Computed properties of KLiMg3O4 (Cm)

KLiMg3O4 was built from CsLiCd3O4 (Cm; itself a constructed crystal) by replacing Cs by Tl, then replacing Cd by Mg, then replacing Tl by K.

Method
Structure relaxed by HSE06 in our DFT code. Also run on that structure: RPA@r2SCAN (VASP). Relaxed separately: r2SCAN (our DFT code).

Computing times, on virtual CPUs of a shared AMD EPYC server
Method | k-points | One run
HSE06 (our DFT code) | 5×5×5 | 64 s on 2 CPUs
r2SCAN (our DFT code) | 7×7×7 | 1.7 min on 1 CPU
HISS (our DFT code) | 5×5×5 | 80 s on 2 CPUs
RPA@r2SCAN (VASP) | n/a | not given
One run is the wall time to compute the 9-atom cell from scratch, at fixed geometry with those k-points, plus any analysis of its bands, orbitals and charges, which differs between methods. Semilocal runs correct the energies, forces and stresses of HSE06 (our DFT code) and HISS (our DFT code) for a coarse k-mesh, and a single run's time leaves them out. The RPA's time for a cell covers about twenty starts of its program, on the primitive cell and several k-meshes, which count as one run.

The RPA's numerical error is about 5 meV per atom in a crystal with a clear gap and 15 in one without, or at times three times that, so it doesn't resolve smaller differences. The HSE06 k-mesh is coarse, which can put its gap about 0.05 eV off.

Structure
data_KLiMg3O4
_symmetry_space_group_name_H-M 'Cm'
_symmetry_Int_Tables_number 8
_cell_length_a 11.398
_cell_length_b 3.387
_cell_length_c 7.972
_cell_angle_alpha 90
_cell_angle_beta 133.83
_cell_angle_gamma 90
loop_
_atom_site_label
_atom_site_fract_x
_atom_site_fract_y
_atom_site_fract_z
Li1 0.8154 0 0.2073
O1 0.7541 0 0.3802
O2 0.5897 0 0.8128
O3 0.393 0 0.195
O4 0.2309 0 0.6496
Mg1 0.6235 0 0.4677
Mg2 0.3563 0 0.5465
Mg3 0.1968 0 0.8603
K1 0.0059 0 0.0207

Properties
Property | HSE06 | r2SCAN | RPA@r2SCAN
Band gap (eV) | 5.05 | 4.16 | n/a
Formation energy (eV/atom) | −2.309 | −2.462 | −2.542
Volume per atom (Å³) | 12.33 | 12.29 | n/a
Harmonic-mean electron mass (m_e) | n/a | 0.410 | n/a
Harmonic-mean hole mass (m_e) | n/a | 3.26 | n/a

In HSE06 the gap is indirect. Local-orbital LDA in the program SIESTA disagrees on the harmonic-mean hole mass, giving 1.33 m_e. The cohesive energies that follow leave out zero-point motion and spin-orbit coupling. Auxiliary-field quantum Monte Carlo (AFQMC, in our DFT code with VASP) gives a cohesive energy of 4.54 ± 0.07 eV/atom at the HSE06 geometry, while PBEsol gives 4.65, r2SCAN gives 4.56, Hartree-Fock gives 3.04 and the RPA on Hartree-Fock's orbitals gives 4.26.

Stability
At 0 K, HSE06 finds no imaginary vibration at the zone centre.